Relaxed structures from a DFT study of acac adsorbed on Rh(111)

They can include metastable forms and reference structures, such as a clean host or a free molecule. Learned potentials proposed many of the starting structures, and made any amorphous part.

A slab (C5H7O2Rh64), relaxed in rev-vdW-DF2 with the first 32 atoms held:
78
Lattice="10.7803 0 0 -5.3901 9.336 0 0 0 25" pbc="T T F"
Rh 0 1.556 6
Rh 2.695 1.556 6
Rh 5.39 1.556 6
Rh 8.085 1.556 6
Rh -1.347 3.89 6
Rh 1.347 3.89 6
Rh 4.043 3.89 6
Rh 6.738 3.89 6
Rh -2.695 6.224 6
Rh 0 6.224 6
Rh 2.695 6.224 6
Rh 5.39 6.224 6
Rh -4.043 8.558 6
Rh -1.348 8.558 6
Rh 1.348 8.558 6
Rh 4.043 8.558 6
Rh 1.347 0.778 8.2
Rh 4.043 0.778 8.2
Rh 6.738 0.778 8.2
Rh 9.433 0.778 8.2
Rh 0 3.112 8.2
Rh 2.695 3.112 8.2
Rh 5.39 3.112 8.2
Rh 8.085 3.112 8.2
Rh -1.347 5.446 8.2
Rh 1.347 5.446 8.2
Rh 4.043 5.446 8.2
Rh 6.738 5.446 8.2
Rh -2.695 7.78 8.2
Rh 0 7.78 8.2
Rh 2.695 7.78 8.2
Rh 5.39 7.78 8.2
Rh -1.348 2.343 10.363
Rh 4.032 2.334 10.358
Rh 6.732 2.338 10.358
Rh 1.339 2.354 10.389
Rh -2.694 4.677 10.358
Rh 0 4.682 10.381
Rh 2.672 4.661 10.371
Rh 5.378 4.673 10.358
Rh -4.045 7.006 10.363
Rh -1.326 6.989 10.396
Rh 1.347 6.998 10.368
Rh 4.033 7 10.357
Rh -2.699 9.332 10.367
Rh 0.013 9.323 10.391
Rh 2.689 9.334 10.356
Rh 5.36 9.324 10.402
Rh 2.695 1.546 12.526
Rh -0.005 1.559 12.523
Rh 5.37 1.586 12.526
Rh 8.078 1.611 12.519
Rh -1.384 3.898 12.512
Rh 4.055 3.891 12.521
Rh 6.725 3.906 12.52
Rh -2.713 6.241 12.533
Rh 2.723 6.208 12.544
Rh 5.407 6.225 12.521
Rh -4.059 8.562 12.537
Rh -1.368 8.576 12.53
Rh 1.354 3.883 12.6
Rh 1.335 8.641 12.551
Rh 4.018 8.575 12.615
Rh 0.001 6.244 12.711
O 2.57 8.252 14.244
C 2.357 6.899 14.488
O 1.1 4.204 14.602
C 0.899 6.607 14.647
C 0.371 5.282 14.82
H 0.324 7.42 15.11
H -1.46 4.217 15.226
H 4.356 6.555 15.235
C 3.315 6.314 15.502
C -0.883 5.066 15.628
H 3.197 5.224 15.561
H -1.52 5.96 15.651
H 3.101 6.753 16.494
H -0.588 4.806 16.66

A slab (C5H7O2Rh64), relaxed in rev-vdW-DF2 with the first 32 atoms held:
78
Lattice="10.7803 0 0 -5.3901 9.336 0 0 0 25" pbc="T T F"
Rh 0 1.556 6
Rh 2.695 1.556 6
Rh 5.39 1.556 6
Rh 8.085 1.556 6
Rh -1.347 3.89 6
Rh 1.347 3.89 6
Rh 4.043 3.89 6
Rh 6.738 3.89 6
Rh -2.695 6.224 6
Rh 0 6.224 6
Rh 2.695 6.224 6
Rh 5.39 6.224 6
Rh -4.043 8.558 6
Rh -1.348 8.558 6
Rh 1.348 8.558 6
Rh 4.043 8.558 6
Rh 1.347 0.778 8.2
Rh 4.043 0.778 8.2
Rh 6.738 0.778 8.2
Rh 9.433 0.778 8.2
Rh 0 3.112 8.2
Rh 2.695 3.112 8.2
Rh 5.39 3.112 8.2
Rh 8.085 3.112 8.2
Rh -1.347 5.446 8.2
Rh 1.347 5.446 8.2
Rh 4.043 5.446 8.2
Rh 6.738 5.446 8.2
Rh -2.695 7.78 8.2
Rh 0 7.78 8.2
Rh 2.695 7.78 8.2
Rh 5.39 7.78 8.2
Rh -0.003 0.023 10.399
Rh 2.687 -0.001 10.366
Rh 5.38 0.002 10.361
Rh 8.079 0.02 10.378
Rh 1.323 2.325 10.383
Rh 4.033 2.337 10.361
Rh 6.737 2.342 10.36
Rh 9.425 2.336 10.358
Rh -0.021 4.662 10.376
Rh 2.689 4.669 10.359
Rh 5.407 4.664 10.369
Rh 8.078 4.663 10.357
Rh -4.028 6.996 10.394
Rh -1.374 6.987 10.399
Rh 1.331 7.005 10.357
Rh 4.052 7.01 10.357
Rh 8.041 1.519 12.536
Rh 2.704 1.557 12.53
Rh 5.358 1.558 12.523
Rh 1.389 3.916 12.511
Rh 4.036 3.896 12.521
Rh 0.019 6.243 12.522
Rh 2.689 6.238 12.522
Rh 5.352 6.245 12.524
Rh -4.048 8.571 12.539
Rh -1.35 8.569 12.531
Rh 1.336 8.555 12.528
Rh 4.027 8.552 12.523
Rh -0.001 1.568 12.634
Rh -1.292 3.888 12.577
Rh 6.702 3.915 12.595
Rh -2.708 6.225 12.627
C 8.353 3.267 14.37
O -0.302 2.162 14.575
H 7.958 2.236 14.557
C -0.969 3.313 14.639
C 7.367 4.345 14.636
O -3.025 5.62 14.565
H 0.688 4.502 15.31
H 5.425 4.768 15.469
H -0.911 5.297 15.52
H 5.891 3.04 15.555
C 6.26 4.072 15.629
C -0.372 4.343 15.564
H -0.415 3.947 16.594
H 6.655 4.234 16.649

A slab (C5H7O2Rh64), relaxed in rev-vdW-DF2 with the first 32 atoms held:
78
Lattice="10.7803 0 0 -5.3901 9.336 0 0 0 25" pbc="T T F"
Rh 0 1.556 6
Rh 2.695 1.556 6
Rh 5.39 1.556 6
Rh 8.085 1.556 6
Rh -1.347 3.89 6
Rh 1.347 3.89 6
Rh 4.043 3.89 6
Rh 6.738 3.89 6
Rh -2.695 6.224 6
Rh 0 6.224 6
Rh 2.695 6.224 6
Rh 5.39 6.224 6
Rh -4.043 8.558 6
Rh -1.348 8.558 6
Rh 1.348 8.558 6
Rh 4.043 8.558 6
Rh 1.347 0.778 8.2
Rh 4.043 0.778 8.2
Rh 6.738 0.778 8.2
Rh 9.433 0.778 8.2
Rh 0 3.112 8.2
Rh 2.695 3.112 8.2
Rh 5.39 3.112 8.2
Rh 8.085 3.112 8.2
Rh -1.347 5.446 8.2
Rh 1.347 5.446 8.2
Rh 4.043 5.446 8.2
Rh 6.738 5.446 8.2
Rh -2.695 7.78 8.2
Rh 0 7.78 8.2
Rh 2.695 7.78 8.2
Rh 5.39 7.78 8.2
Rh -0.003 0.003 10.356
Rh 2.697 0.005 10.358
Rh 5.386 0.028 10.387
Rh 8.075 0.027 10.392
Rh 1.344 2.341 10.357
Rh 4.048 2.332 10.364
Rh 6.729 2.341 10.369
Rh 9.406 2.33 10.395
Rh -0.035 4.661 10.403
Rh 2.689 4.671 10.355
Rh 5.386 4.67 10.351
Rh 8.061 4.662 10.38
Rh -1.352 7.009 10.366
Rh 1.336 7.035 10.399
Rh 4.035 7.004 10.355
Rh 6.735 7.002 10.358
Rh 0.068 1.535 12.518
Rh 2.695 1.56 12.525
Rh 1.36 3.893 12.525
Rh 4.011 3.912 12.511
Rh -0.002 6.226 12.532
Rh 2.701 6.211 12.523
Rh 5.388 6.228 12.519
Rh -2.696 6.25 12.524
Rh 4.098 8.512 12.515
Rh -4.031 8.555 12.524
Rh -1.367 8.552 12.525
Rh 8.186 1.491 12.617
Rh 5.36 1.589 12.65
Rh -1.332 3.885 12.59
Rh 6.714 3.926 12.592
Rh 1.365 8.54 12.579
O 7.177 0.389 14.305
O 8.539 2.885 14.282
C 6.072 1.121 14.61
C 6.135 2.571 14.633
C 7.317 3.437 14.556
H 5.283 3.046 15.126
H -0.538 8.758 15.133
H -2.653 5.341 15.159
C 5.09 0.426 15.521
C 7.378 4.612 15.506
H 4.16 1.001 15.62
H 6.404 5.115 15.581
H 5.549 0.306 16.519
H 7.679 4.256 16.507

A slab (C5H7O2Rh64), relaxed in rev-vdW-DF2 with the first 32 atoms held:
78
Lattice="10.7803 0 0 -5.3901 9.336 0 0 0 25" pbc="T T F"
Rh 0 1.556 6
Rh 2.695 1.556 6
Rh 5.39 1.556 6
Rh 8.085 1.556 6
Rh -1.347 3.89 6
Rh 1.347 3.89 6
Rh 4.043 3.89 6
Rh 6.738 3.89 6
Rh -2.695 6.224 6
Rh 0 6.224 6
Rh 2.695 6.224 6
Rh 5.39 6.224 6
Rh -4.043 8.558 6
Rh -1.348 8.558 6
Rh 1.348 8.558 6
Rh 4.043 8.558 6
Rh 1.347 0.778 8.2
Rh 4.043 0.778 8.2
Rh 6.738 0.778 8.2
Rh 9.433 0.778 8.2
Rh 0 3.112 8.2
Rh 2.695 3.112 8.2
Rh 5.39 3.112 8.2
Rh 8.085 3.112 8.2
Rh -1.347 5.446 8.2
Rh 1.347 5.446 8.2
Rh 4.043 5.446 8.2
Rh 6.738 5.446 8.2
Rh -2.695 7.78 8.2
Rh 0 7.78 8.2
Rh 2.695 7.78 8.2
Rh 5.39 7.78 8.2
Rh 2.694 0.002 10.357
Rh 5.383 0.024 10.379
Rh 8.076 0.025 10.395
Rh 10.776 0.001 10.356
Rh 1.342 2.34 10.355
Rh 4.039 2.337 10.35
Rh 6.728 2.339 10.37
Rh 9.405 2.329 10.392
Rh -0.033 4.662 10.398
Rh 2.69 4.672 10.355
Rh 5.395 4.665 10.365
Rh 8.06 4.658 10.386
Rh -1.356 7.003 10.366
Rh 1.337 7.037 10.403
Rh 4.035 7.002 10.357
Rh 6.735 6.998 10.358
Rh 0.068 1.531 12.515
Rh 2.691 1.556 12.519
Rh 1.362 3.892 12.523
Rh 4.008 3.907 12.511
Rh -2.699 6.245 12.525
Rh -0.003 6.226 12.532
Rh 2.699 6.213 12.525
Rh 5.387 6.223 12.525
Rh -4.034 8.55 12.524
Rh -1.371 8.545 12.523
Rh 4.095 8.511 12.518
Rh 8.193 1.503 12.617
Rh 5.346 1.557 12.588
Rh -1.322 3.885 12.577
Rh 1.359 8.549 12.592
Rh 6.693 3.899 12.655
O 7.158 0.511 14.281
O 8.653 2.931 14.307
C 6.072 1.3 14.552
C 6.243 2.757 14.634
C 7.471 3.527 14.614
H 5.408 3.261 15.127
H -2.447 5.437 15.12
H -0.562 8.989 15.172
C 5.084 0.67 15.508
C 7.59 4.728 15.521
H 4.162 1.264 15.576
H 6.627 5.244 15.629
H 5.543 0.598 16.51
H 7.938 4.396 16.515

A slab (C5H7O2Rh64), relaxed in rev-vdW-DF2 with the first 32 atoms held:
78
Lattice="10.7803 0 0 -5.3901 9.336 0 0 0 25" pbc="T T F"
Rh 0 1.556 6
Rh 2.695 1.556 6
Rh 5.39 1.556 6
Rh 8.085 1.556 6
Rh -1.347 3.89 6
Rh 1.347 3.89 6
Rh 4.043 3.89 6
Rh 6.738 3.89 6
Rh -2.695 6.224 6
Rh 0 6.224 6
Rh 2.695 6.224 6
Rh 5.39 6.224 6
Rh -4.043 8.558 6
Rh -1.348 8.558 6
Rh 1.348 8.558 6
Rh 4.043 8.558 6
Rh 1.347 0.778 8.2
Rh 4.043 0.778 8.2
Rh 6.738 0.778 8.2
Rh 9.433 0.778 8.2
Rh 0 3.112 8.2
Rh 2.695 3.112 8.2
Rh 5.39 3.112 8.2
Rh 8.085 3.112 8.2
Rh -1.347 5.446 8.2
Rh 1.347 5.446 8.2
Rh 4.043 5.446 8.2
Rh 6.738 5.446 8.2
Rh -2.695 7.78 8.2
Rh 0 7.78 8.2
Rh 2.695 7.78 8.2
Rh 5.39 7.78 8.2
Rh 2.688 -0.001 10.361
Rh 5.392 0.021 10.372
Rh 8.084 0.023 10.393
Rh 10.772 -0.001 10.366
Rh 1.337 2.333 10.364
Rh 4.045 2.337 10.361
Rh 6.726 2.337 10.358
Rh 9.403 2.326 10.394
Rh -0.01 4.663 10.358
Rh 2.707 4.658 10.376
Rh 5.384 4.669 10.359
Rh 8.066 4.657 10.375
Rh -1.357 7.005 10.356
Rh 1.355 7.011 10.357
Rh 4.054 6.996 10.398
Rh 6.713 6.993 10.387
Rh 2.672 1.543 12.523
Rh 0.002 1.56 12.533
Rh -1.329 3.904 12.521
Rh 1.33 3.891 12.529
Rh 3.977 3.895 12.538
Rh 0.001 6.226 12.521
Rh 2.669 6.231 12.527
Rh -2.652 6.253 12.513
Rh 1.34 8.53 12.521
Rh -4.047 8.575 12.527
Rh -1.354 8.562 12.519
Rh 4.042 8.563 12.538
Rh 5.383 1.525 12.59
Rh 8.07 1.564 12.63
Rh 6.751 3.951 12.578
Rh 5.396 6.234 12.633
C 5.639 3.288 14.37
O 7.38 1.598 14.566
C 6.082 1.898 14.637
H 4.545 3.456 14.551
C 6.399 4.532 14.641
O 5.726 5.679 14.576
H -2.529 5.384 15.311
H 5.484 0.004 15.474
H 4.213 1.266 15.547
H 8.152 3.601 15.521
C 5.292 1.075 15.628
C 7.59 4.541 15.565
H 5.622 1.341 16.649
H 7.226 4.7 16.595
